Relaxed structures from a DFT study of Re on Mo's site beside a vacancy of Se in free-standing monolayer 2H-MoSe2

They can include metastable forms and reference structures, such as a clean host or a free molecule. Learned potentials proposed many of the starting structures, and made any amorphous part.

A slab (Mo35ReSe71, charge -2, net moment 1 μB), relaxed in HSE06:
107
Lattice="19.6876 0 0 -9.8438 17.05 0 0 0 19" pbc="T T F"
Se 0.011 1.873 7.758
Se 3.35 1.902 7.818
Se 16.389 1.878 7.841
Se -1.641 4.736 7.845
Se 1.655 4.739 7.842
Se 8.128 16.053 7.785
Se 6.588 1.899 7.916
Se 9.852 1.896 7.935
Se 13.123 1.892 7.913
Se 4.941 4.746 7.909
Se 8.215 4.742 7.94
Se 11.49 4.74 7.942
Se 14.77 4.734 7.915
Se -3.284 7.578 7.923
Se 0 7.581 7.903
Se 3.284 7.58 7.917
Se 6.568 7.586 7.942
Se 13.127 7.583 7.942
Se -4.93 10.428 7.938
Se -1.646 10.417 7.928
Se 1.635 10.415 7.928
Se 4.918 10.413 7.938
Se 8.202 10.426 7.939
Se 11.482 10.432 7.942
Se 3.262 13.243 7.92
Se 6.545 13.245 7.916
Se -6.575 13.287 7.912
Se -3.28 13.256 7.926
Se -0.006 13.252 7.927
Se 9.839 13.273 7.904
Se -4.885 16.093 7.872
Se -1.628 16.097 7.921
Se 1.626 16.092 7.921
Se 4.876 16.076 7.882
Se -8.235 16.175 7.882
Se 9.848 7.586 7.95
Re 19.487 0.029 9.376
Mo -1.584 2.795 9.426
Mo 1.66 2.78 9.39
Mo 3.347 0.046 9.496
Mo 4.926 2.846 9.541
Mo 14.787 2.828 9.54
Mo -3.262 5.661 9.545
Mo 0.003 5.659 9.515
Mo 3.273 5.668 9.537
Mo 8.189 14.243 9.532
Mo -8.228 14.264 9.527
Mo 6.554 17.004 9.49
Mo 8.212 2.842 9.581
Mo 11.497 2.837 9.581
Mo 6.566 5.687 9.58
Mo 9.851 5.687 9.594
Mo 13.139 5.681 9.582
Mo -4.918 8.527 9.584
Mo -1.636 8.517 9.567
Mo 1.636 8.515 9.565
Mo 4.914 8.519 9.584
Mo 8.205 8.536 9.594
Mo 11.489 8.535 9.594
Mo -6.57 11.399 9.58
Mo -3.283 11.367 9.58
Mo -0.006 11.36 9.578
Mo 3.272 11.361 9.58
Mo 6.558 11.371 9.582
Mo 9.837 11.393 9.578
Mo -4.925 14.226 9.557
Mo -1.641 14.207 9.575
Mo 1.633 14.2 9.575
Mo 4.901 14.202 9.556
Mo -3.274 17.042 9.557
Mo 0.001 17.045 9.577
Mo 3.274 17.04 9.557
Se -8.328 16.311 11.043
Se 16.51 1.863 11.138
Se 1.597 4.604 11.127
Se 3.21 1.903 11.159
Se 6.546 1.889 11.208
Se 9.853 1.89 11.228
Se 13.164 1.885 11.209
Se -1.581 4.622 11.151
Se 4.899 4.726 11.201
Se 8.201 4.734 11.234
Se 11.503 4.73 11.233
Se 14.805 4.708 11.204
Se -3.262 7.545 11.213
Se 0.002 7.528 11.194
Se 3.26 7.54 11.214
Se 6.556 7.577 11.235
Se 9.849 7.586 11.242
Se 13.138 7.576 11.235
Se -4.929 10.434 11.228
Se -1.644 10.405 11.225
Se 1.633 10.401 11.224
Se 4.915 10.418 11.231
Se 8.204 10.444 11.235
Se 11.482 10.451 11.23
Se -6.599 13.333 11.202
Se -3.296 13.272 11.217
Se -0.006 13.256 11.226
Se 3.278 13.259 11.223
Se 6.567 13.295 11.204
Se 9.841 13.329 11.195
Se -4.937 16.122 11.198
Se -1.647 16.104 11.221
Se 1.645 16.099 11.221
Se 4.934 16.108 11.184
Se 8.213 16.201 11.166

A slab (Mo35ReSe71, charge -1, net moment 2 μB), relaxed in HSE06:
107
Lattice="19.6876 0 0 -9.8438 17.05 0 0 0 19" pbc="T T F"
Se -0.002 1.877 7.761
Se 3.308 1.892 7.831
Se 16.376 1.892 7.83
Se -1.646 4.743 7.847
Se 1.643 4.742 7.848
Se -8.194 16.1 7.833
Se 8.19 16.099 7.832
Se 6.569 1.897 7.914
Se 9.842 1.896 7.932
Se 13.115 1.897 7.913
Se 4.925 4.74 7.911
Se 8.203 4.739 7.936
Se 11.481 4.739 7.936
Se 14.76 4.741 7.91
Se -3.284 7.579 7.921
Se -0.001 7.584 7.908
Se 3.282 7.579 7.921
Se 6.562 7.581 7.938
Se 9.842 7.581 7.944
Se 13.123 7.581 7.937
Se -4.925 10.42 7.937
Se -1.642 10.42 7.929
Se 1.64 10.42 7.929
Se 4.922 10.419 7.937
Se 8.201 10.42 7.936
Se 11.483 10.421 7.936
Se -6.562 13.26 7.912
Se -3.277 13.256 7.924
Se -0.001 13.258 7.93
Se 3.275 13.255 7.924
Se 6.56 13.26 7.912
Se 9.842 13.258 7.902
Se -4.905 16.094 7.892
Se -1.636 16.101 7.923
Se 1.633 16.1 7.923
Se 4.902 16.094 7.891
Re -0.003 0.029 9.384
Mo -1.614 2.797 9.418
Mo 1.61 2.797 9.42
Mo 3.272 0.009 9.501
Mo 16.412 0.008 9.5
Mo 4.904 2.836 9.541
Mo 14.78 2.836 9.54
Mo -3.269 5.663 9.544
Mo -0.001 5.66 9.522
Mo 3.266 5.663 9.545
Mo -8.214 14.241 9.53
Mo 8.212 14.242 9.531
Mo 6.557 0 9.559
Mo 9.842 -0.001 9.577
Mo 13.128 0 9.559
Mo 8.197 2.84 9.579
Mo 11.487 2.84 9.578
Mo 6.556 5.681 9.579
Mo 9.842 5.683 9.59
Mo 13.129 5.681 9.578
Mo -4.919 8.521 9.583
Mo -1.639 8.519 9.568
Mo 1.637 8.518 9.569
Mo 4.916 8.521 9.583
Mo 8.2 8.53 9.59
Mo 11.485 8.53 9.59
Mo -6.568 11.38 9.579
Mo -3.282 11.368 9.58
Mo -0.001 11.365 9.58
Mo 3.279 11.368 9.581
Mo 6.566 11.38 9.58
Mo 9.842 11.381 9.575
Mo -4.926 14.214 9.559
Mo -1.643 14.209 9.576
Mo 1.64 14.209 9.576
Mo 4.923 14.214 9.559
Se -1.594 4.626 11.148
Se 1.59 4.627 11.149
Se -8.282 16.231 11.116
Se 8.278 16.232 11.117
Se 3.187 1.889 11.152
Se 6.529 1.893 11.209
Se 9.842 1.893 11.227
Se 13.156 1.893 11.209
Se 16.497 1.889 11.151
Se 4.892 4.717 11.204
Se 8.192 4.731 11.232
Se 11.492 4.731 11.232
Se 14.793 4.717 11.203
Se -3.266 7.545 11.214
Se -0.001 7.536 11.199
Se 3.263 7.545 11.215
Se 6.553 7.573 11.234
Se 9.843 7.58 11.239
Se 13.132 7.573 11.233
Se -4.925 10.424 11.228
Se -1.641 10.408 11.226
Se 1.638 10.408 11.226
Se 4.922 10.424 11.229
Se 8.204 10.437 11.232
Se 11.481 10.437 11.231
Se -6.587 13.304 11.206
Se -3.292 13.27 11.221
Se -0.001 13.262 11.226
Se 3.29 13.27 11.221
Se 6.584 13.305 11.206
Se 9.843 13.308 11.197
Se -4.957 16.122 11.187
Se -1.652 16.108 11.22
Se 1.65 16.108 11.22
Se 4.953 16.122 11.186

A slab (Mo35ReSe71, charge +1), relaxed in rev-vdW-DF2:
107
Lattice="19.8217 0 0 -9.9108 17.1661 0 0 0 19" pbc="T T F"
Se 0.001 1.899 7.728
Se 3.294 1.937 7.835
Se 16.527 1.937 7.832
Se -1.666 4.735 7.846
Se 1.666 4.734 7.847
Se -8.29 16.221 7.836
Se 8.293 16.221 7.836
Se 6.606 1.918 7.9
Se 9.911 1.915 7.913
Se 13.215 1.918 7.898
Se 4.962 4.772 7.898
Se 8.261 4.773 7.919
Se 11.56 4.773 7.918
Se 14.86 4.773 7.896
Se -3.31 7.62 7.903
Se 0 7.618 7.888
Se 3.31 7.619 7.904
Se 6.611 7.63 7.92
Se 9.911 7.631 7.925
Se 13.211 7.63 7.919
Se -4.963 10.488 7.917
Se -1.655 10.484 7.907
Se 1.655 10.484 7.907
Se 4.963 10.488 7.916
Se 8.261 10.488 7.918
Se 11.561 10.488 7.918
Se -3.308 13.35 7.904
Se 3.308 13.35 7.903
Se 9.911 13.345 7.89
Se -6.618 13.353 7.897
Se 0 13.351 7.907
Se 6.618 13.353 7.896
Se -4.959 16.216 7.88
Se -1.653 16.218 7.905
Se 1.653 16.218 7.904
Se 4.959 16.216 7.878
Re 0.002 0.104 9.436
Mo 3.256 0.028 9.509
Mo 16.566 0.029 9.506
Mo -1.573 2.789 9.462
Mo 1.572 2.788 9.465
Mo 0 5.662 9.519
Mo 8.279 14.341 9.549
Mo 6.589 0.011 9.567
Mo 9.911 0.005 9.58
Mo 13.232 0.011 9.565
Mo 4.928 2.861 9.56
Mo 8.251 2.863 9.586
Mo 11.571 2.863 9.585
Mo 14.894 2.861 9.558
Mo 3.29 5.692 9.561
Mo 6.602 5.719 9.589
Mo 9.911 5.723 9.597
Mo 13.22 5.719 9.587
Mo 16.531 5.692 9.559
Mo -1.651 8.562 9.57
Mo 1.651 8.563 9.571
Mo 4.953 8.575 9.588
Mo 8.259 8.585 9.597
Mo 11.563 8.585 9.597
Mo 14.869 8.575 9.588
Mo -3.308 11.443 9.581
Mo 0 11.438 9.578
Mo 3.308 11.443 9.581
Mo 6.617 11.457 9.585
Mo 9.911 11.455 9.585
Mo 13.205 11.457 9.586
Mo -8.279 14.342 9.55
Mo -4.972 14.317 9.565
Mo -1.657 14.309 9.576
Mo 1.658 14.309 9.575
Mo 4.973 14.317 9.563
Se 3.201 1.905 11.19
Se 6.576 1.909 11.245
Se 13.246 1.909 11.243
Se 16.621 1.906 11.188
Se -1.601 4.654 11.182
Se 1.6 4.654 11.183
Se 4.934 4.755 11.247
Se 14.887 4.755 11.246
Se -3.288 7.597 11.245
Se 0 7.568 11.22
Se 3.288 7.597 11.246
Se -1.651 10.475 11.246
Se 1.651 10.475 11.246
Se -6.631 13.391 11.241
Se -3.317 13.362 11.244
Se 0.001 13.353 11.246
Se 3.318 13.363 11.243
Se 6.631 13.391 11.24
Se 9.911 13.386 11.24
Se -5.008 16.241 11.213
Se -1.666 16.22 11.244
Se 1.667 16.22 11.243
Se 5.009 16.242 11.211
Se -8.341 16.339 11.165
Se 8.341 16.338 11.163
Se 9.911 1.908 11.256
Se 8.252 4.765 11.265
Se 11.57 4.765 11.265
Se 6.601 7.626 11.266
Se 9.911 7.631 11.272
Se 13.221 7.625 11.266
Se -4.958 10.493 11.256
Se 4.958 10.494 11.256
Se 8.261 10.503 11.264
Se 11.561 10.502 11.265

A slab (Mo35ReSe71, net moment 1 μB), relaxed in rev-vdW-DF2:
107
Lattice="19.8217 0 0 -9.9108 17.1661 0 0 0 19" pbc="T T F"
Se -0.002 1.874 7.729
Se 3.283 1.934 7.848
Se -1.661 4.745 7.841
Se 1.661 4.746 7.839
Se -8.258 16.202 7.808
Se 8.256 16.202 7.81
Se 6.602 1.916 7.904
Se 9.911 1.914 7.922
Se 13.219 1.916 7.905
Se 16.537 1.933 7.85
Se 4.956 4.77 7.902
Se 8.258 4.769 7.926
Se 11.563 4.768 7.926
Se 14.865 4.769 7.902
Se -3.307 7.62 7.904
Se 0 7.632 7.882
Se 3.307 7.62 7.904
Se 6.607 7.626 7.922
Se 9.911 7.624 7.928
Se 13.214 7.625 7.921
Se -4.958 10.485 7.915
Se -1.654 10.491 7.905
Se 1.654 10.491 7.905
Se 4.958 10.485 7.916
Se 8.258 10.482 7.914
Se 11.563 10.482 7.914
Se -6.608 13.345 7.889
Se 6.607 13.345 7.89
Se 9.91 13.336 7.876
Se -3.304 13.351 7.903
Se 0 13.355 7.909
Se 3.304 13.352 7.904
Se -4.954 16.217 7.879
Se -1.651 16.219 7.909
Se 1.651 16.219 7.91
Se 4.954 16.218 7.88
Re 0.001 0.028 9.387
Mo 3.263 0.019 9.506
Mo 16.557 0.018 9.51
Mo -1.532 2.833 9.467
Mo 1.531 2.833 9.463
Mo 0 5.684 9.516
Mo -8.274 14.332 9.53
Mo 8.274 14.331 9.533
Mo 6.591 0.006 9.57
Mo 9.911 0.003 9.586
Mo 13.23 0.006 9.571
Mo 4.925 2.862 9.56
Mo 8.248 2.859 9.593
Mo 11.573 2.859 9.593
Mo 14.896 2.861 9.561
Mo -3.282 5.694 9.56
Mo 3.282 5.694 9.561
Mo 6.597 5.718 9.592
Mo 9.911 5.719 9.602
Mo 13.224 5.718 9.592
Mo -4.95 8.575 9.587
Mo -1.65 8.572 9.568
Mo 1.65 8.572 9.568
Mo 4.95 8.575 9.588
Mo 8.257 8.582 9.596
Mo 11.565 8.582 9.596
Mo -3.306 11.445 9.579
Mo 0 11.442 9.577
Mo 3.305 11.445 9.58
Mo 9.91 11.45 9.576
Mo -6.613 11.453 9.58
Mo 6.613 11.453 9.581
Mo -4.968 14.315 9.561
Mo -1.657 14.309 9.578
Mo 1.656 14.309 9.579
Mo 4.968 14.315 9.562
Se -8.347 16.325 11.146
Se 8.348 16.326 11.146
Se 3.174 1.915 11.175
Se 6.567 1.906 11.248
Se 13.253 1.906 11.249
Se 16.646 1.916 11.177
Se -1.582 4.675 11.2
Se 1.582 4.673 11.199
Se 4.924 4.752 11.247
Se 14.897 4.752 11.247
Se -3.284 7.599 11.243
Se 0 7.583 11.217
Se 3.283 7.598 11.243
Se -1.651 10.48 11.245
Se 1.65 10.48 11.245
Se -6.634 13.39 11.23
Se -3.319 13.362 11.243
Se -0.001 13.353 11.248
Se 3.318 13.362 11.244
Se 6.634 13.389 11.232
Se 9.912 13.386 11.221
Se -5.008 16.238 11.213
Se -1.667 16.218 11.249
Se 1.667 16.218 11.249
Se 5.007 16.238 11.215
Se 9.91 1.906 11.262
Se 8.248 4.763 11.268
Se 11.573 4.763 11.268
Se 6.597 7.625 11.266
Se 9.911 7.63 11.271
Se 13.224 7.625 11.265
Se -4.957 10.494 11.252
Se 4.957 10.494 11.253
Se 8.261 10.503 11.258
Se 11.561 10.503 11.258

A slab (Mo35ReSe71, charge -1, net moment 2 μB), relaxed in rev-vdW-DF2:
107
Lattice="19.8217 0 0 -9.9108 17.1661 0 0 0 19" pbc="T T F"
Se -0.001 1.886 7.735
Se 3.326 1.913 7.812
Se 16.496 1.914 7.815
Se -1.659 4.756 7.832
Se 1.658 4.756 7.831
Se -8.255 16.215 7.815
Se 8.254 16.215 7.816
Se 6.614 1.911 7.892
Se 9.911 1.91 7.911
Se 13.208 1.911 7.894
Se 4.96 4.771 7.889
Se 8.261 4.771 7.917
Se 11.561 4.771 7.917
Se 14.861 4.771 7.891
Se -3.305 7.624 7.899
Se 0 7.626 7.883
Se 3.305 7.625 7.898
Se 6.608 7.632 7.918
Se 9.911 7.633 7.926
Se 13.214 7.632 7.919
Se -4.958 10.489 7.915
Se -1.653 10.487 7.904
Se 1.653 10.488 7.904
Se 4.958 10.489 7.915
Se 8.259 10.493 7.917
Se 11.562 10.493 7.916
Se -3.299 13.345 7.9
Se 0 13.348 7.905
Se 3.3 13.346 7.901
Se -6.609 13.354 7.891
Se 6.608 13.354 7.891
Se 9.91 13.353 7.882
Se -4.94 16.207 7.867
Se -1.646 16.211 7.899
Se 1.647 16.211 7.9
Se 4.941 16.207 7.87
Re 0 0.046 9.399
Mo -1.613 2.8 9.43
Mo 1.614 2.798 9.428
Mo 3.295 0.02 9.498
Mo 16.527 0.021 9.501
Mo 4.937 2.855 9.543
Mo 14.885 2.855 9.546
Mo -3.287 5.696 9.547
Mo -0.001 5.685 9.517
Mo 3.287 5.696 9.546
Mo -8.27 14.344 9.534
Mo 8.269 14.343 9.535
Mo 6.602 0 9.558
Mo 9.911 -0.001 9.577
Mo 13.22 0 9.56
Mo 8.254 2.858 9.581
Mo 11.568 2.859 9.582
Mo 6.6 5.718 9.581
Mo 9.911 5.722 9.593
Mo 13.221 5.719 9.582
Mo -4.949 8.577 9.584
Mo -1.648 8.572 9.566
Mo 1.648 8.572 9.566
Mo 4.949 8.577 9.584
Mo 8.257 8.588 9.593
Mo 11.564 8.589 9.594
Mo -3.302 11.444 9.579
Mo 0 11.44 9.576
Mo 3.302 11.444 9.579
Mo -6.611 11.46 9.581
Mo 6.611 11.46 9.581
Mo 9.911 11.462 9.578
Mo -4.957 14.313 9.557
Mo -1.653 14.305 9.573
Mo 1.653 14.305 9.574
Mo 4.957 14.313 9.559
Se -8.334 16.348 11.144
Se 8.336 16.347 11.145
Se 3.208 1.902 11.18
Se 6.575 1.903 11.233
Se 13.246 1.903 11.235
Se 16.615 1.903 11.183
Se -1.598 4.647 11.173
Se 1.598 4.645 11.17
Se 4.925 4.748 11.229
Se 14.896 4.749 11.231
Se -3.283 7.594 11.238
Se 0 7.577 11.216
Se 3.283 7.593 11.237
Se -1.65 10.476 11.245
Se 1.65 10.476 11.245
Se -6.629 13.398 11.23
Se -3.313 13.36 11.242
Se 0 13.35 11.245
Se 3.313 13.36 11.243
Se 6.629 13.398 11.231
Se 9.911 13.404 11.222
Se -4.992 16.235 11.206
Se -1.663 16.216 11.241
Se 1.662 16.216 11.242
Se 4.992 16.234 11.208
Se 9.91 1.904 11.251
Se 8.249 4.762 11.257
Se 11.572 4.763 11.258
Se 6.597 7.624 11.258
Se 9.911 7.633 11.265
Se 13.224 7.625 11.259
Se -4.956 10.495 11.251
Se 4.955 10.494 11.251
Se 8.261 10.51 11.256
Se 11.561 10.51 11.256

A slab (Mo35ReSe71, charge -2, net moment 1 μB), relaxed in rev-vdW-DF2:
107
Lattice="19.8217 0 0 -9.9108 17.1661 0 0 0 19" pbc="T T F"
Se 0.017 1.883 7.733
Se 3.364 1.921 7.8
Se 16.517 1.904 7.83
Se -1.653 4.747 7.836
Se 1.668 4.757 7.827
Se 8.2 16.17 7.762
Se 6.629 1.914 7.895
Se 9.92 1.91 7.914
Se 13.22 1.906 7.894
Se 4.974 4.778 7.886
Se 8.269 4.774 7.92
Se 11.57 4.772 7.923
Se 14.874 4.764 7.897
Se -3.304 7.623 7.904
Se 0 7.624 7.881
Se 3.305 7.626 7.897
Se 6.613 7.637 7.922
Se 9.916 7.637 7.931
Se 13.218 7.632 7.924
Se -4.964 10.496 7.919
Se -1.657 10.486 7.905
Se 1.648 10.486 7.904
Se 4.953 10.485 7.917
Se 8.26 10.499 7.918
Se 11.561 10.502 7.924
Se -3.304 13.347 7.904
Se -0.006 13.343 7.904
Se 3.287 13.337 7.896
Se 6.595 13.343 7.894
Se -6.62 13.377 7.892
Se 9.908 13.366 7.883
Se -4.931 16.207 7.851
Se -1.644 16.21 7.898
Se 1.637 16.204 7.897
Se 4.919 16.195 7.861
Se -8.297 16.281 7.863
Re 19.626 0.042 9.389
Mo -1.569 2.797 9.447
Mo 1.66 2.792 9.403
Mo 3.356 0.059 9.497
Mo 14.896 2.846 9.546
Mo 4.955 2.867 9.544
Mo 0.003 5.686 9.515
Mo 3.293 5.699 9.542
Mo 8.252 14.349 9.534
Mo -8.283 14.362 9.53
Mo 6.617 17.131 9.488
Mo 8.266 2.861 9.583
Mo 11.578 2.856 9.583
Mo -3.279 5.694 9.552
Mo 6.608 5.724 9.582
Mo 9.917 5.724 9.597
Mo 13.232 5.716 9.586
Mo -4.949 8.583 9.588
Mo -1.644 8.573 9.568
Mo 1.645 8.574 9.565
Mo 4.947 8.577 9.586
Mo 8.261 8.596 9.597
Mo 11.569 8.593 9.598
Mo -3.304 11.445 9.58
Mo -0.005 11.437 9.576
Mo 3.295 11.44 9.579
Mo -6.613 11.476 9.583
Mo 6.605 11.453 9.583
Mo 9.905 11.474 9.58
Mo -4.96 14.325 9.558
Mo -1.654 14.306 9.573
Mo 1.646 14.299 9.572
Mo 4.936 14.306 9.555
Mo -3.305 17.158 9.557
Mo 0 17.161 9.577
Mo 3.296 17.155 9.557
Se -8.385 16.423 11.073
Se 3.229 1.919 11.188
Se 6.588 1.901 11.233
Se 13.256 1.894 11.234
Se 16.631 1.877 11.171
Se -1.585 4.645 11.18
Se 1.603 4.631 11.158
Se 14.909 4.738 11.232
Se 4.932 4.757 11.227
Se -3.28 7.596 11.24
Se 0.003 7.573 11.214
Se 3.279 7.591 11.237
Se -1.653 10.475 11.247
Se 1.645 10.473 11.246
Se -0.005 13.347 11.245
Se -6.641 13.424 11.227
Se -3.318 13.363 11.239
Se 3.302 13.353 11.244
Se 6.613 13.393 11.227
Se 9.909 13.422 11.221
Se -4.982 16.237 11.217
Se -1.662 16.215 11.242
Se 1.656 16.208 11.243
Se 4.978 16.225 11.202
Se 8.275 16.317 11.199
Se 9.919 1.902 11.251
Se 8.255 4.765 11.259
Se 11.581 4.761 11.259
Se 6.6 7.629 11.259
Se 9.915 7.637 11.267
Se 13.229 7.626 11.261
Se -4.96 10.504 11.252
Se 4.949 10.491 11.252
Se 8.26 10.517 11.26
Se 11.56 10.522 11.255
